Relaxed surfaces of WTa2Au2 (I4/mmm)

Miller indices refer to the conventional cell with roughly a = 3.3 Å, c = 15.8 Å. A slab's termination, or an adsorbate's site, needn't be the most stable one. Unless it was free, the lattice is the bulk crystal's, which may come from another functional.

A (001) slab (4 Au, 4 Ta and 2 W atoms), relaxed in r2SCAN+rVV10:
10
Lattice="3.3252 0 0 0 3.3252 0 0 0 28.617" pbc="T T F"
Au 0 0 7.434
Ta 1.663 1.663 8.989
W 0 0 10.496
Ta 1.663 1.663 12.014
Au 0 0 13.538
Au 1.663 1.663 15.079
Ta 0 0 16.603
W 1.663 1.663 18.121
Ta 0 0 19.628
Au 1.663 1.663 21.183

A (110) slab (12 Au, 12 Ta and 6 W atoms), relaxed in r2SCAN+rVV10:
30
Lattice="4.7025 0 0 -2.3513 7.6363 0 0 0 26.6563" pbc="T T F"
Au 0 3 7.334
Au 2.351 4.636 7.334
Ta 2.351 1.427 7.5
Ta 0 6.209 7.5
W 0 0 7.616
Ta 0 1.54 9.747
Ta 2.351 6.096 9.747
W 2.351 0 9.826
Au 2.351 3.042 9.801
Au 0 4.595 9.801
W 0 0 12.143
Ta 2.351 1.521 12.159
Au 0 3.03 12.157
Au 2.351 4.606 12.157
Ta 0 6.116 12.159
W 2.351 0 14.513
Ta 0 1.521 14.497
Au 2.351 3.03 14.5
Au 0 4.606 14.5
Ta 2.351 6.116 14.497
W 0 0 16.831
Ta 2.351 1.54 16.909
Au 0 3.042 16.856
Au 2.351 4.595 16.856
Ta 0 6.096 16.909
W 2.351 0 19.041
Ta 0 1.427 19.156
Ta 2.351 6.209 19.156
Au 2.351 3 19.322
Au 0 4.636 19.322

A (112) slab (12 Au, 12 Ta and 6 W atoms), relaxed in r2SCAN+rVV10:
30
Lattice="4.7025 0 0 0 7.9901 0 0 0 27.9251" pbc="T T F"
Au 0 3.876 7.492
Ta 2.351 5.324 8.06
W 0 6.623 8.536
Ta 2.351 0.031 8.866
Au 0 1.504 8.958
Au 2.351 2.97 9.576
Ta 0 4.485 10.107
W 2.351 5.935 10.64
Ta 0 7.429 11.031
Au 2.351 0.849 11.514
Au 0 2.323 11.887
Ta 2.351 3.776 12.372
W 0 5.235 12.845
Ta 2.351 6.674 13.335
Au 0 0.138 13.733
Au 2.351 1.625 14.192
Ta 0 3.079 14.59
W 2.351 4.518 15.08
Ta 0 5.977 15.553
Au 2.351 7.43 16.038
Au 0 0.914 16.411
Ta 2.351 2.324 16.895
W 0 3.818 17.285
Ta 2.351 5.268 17.818
Au 0 6.783 18.349
Au 2.351 0.259 18.967
Ta 0 1.731 19.059
W 2.351 3.13 19.389
Ta 0 4.429 19.865
Au 2.351 5.877 20.433

A (107) slab (12 Au, 12 Ta and 6 W atoms), relaxed in r2SCAN+rVV10:
30
Lattice="3.3252 0 0 -1.6626 13.9198 0 0 0 25.4565" pbc="T T F"
Au 0 6.518 7.497
Ta 1.663 8.817 8.086
W 0 11.03 8.369
Au 1.663 1.574 8.524
Ta 1.663 13.236 8.506
Au 0 3.926 9.118
Ta 1.663 6.188 9.73
W 0 8.353 10.179
Ta 1.663 10.618 10.423
Au 0 12.897 10.692
Au 0 1.257 10.875
Ta 1.663 3.497 11.363
W 0 5.605 11.91
Ta 1.663 7.763 12.362
Au 0 10.038 12.602
Au 1.663 12.298 12.855
Ta 1.663 0.654 13.095
W 0 2.812 13.546
Ta 1.663 4.92 14.094
Au 0 7.159 14.581
Au 1.663 9.439 14.764
Ta 0 11.718 15.034
W 0 0.063 15.278
Ta 1.663 2.228 15.727
Au 0 4.49 16.338
Au 1.663 6.842 16.933
Ta 0 9.1 16.95
W 1.663 11.306 17.087
Ta 0 13.52 17.37
Au 0 1.898 17.959
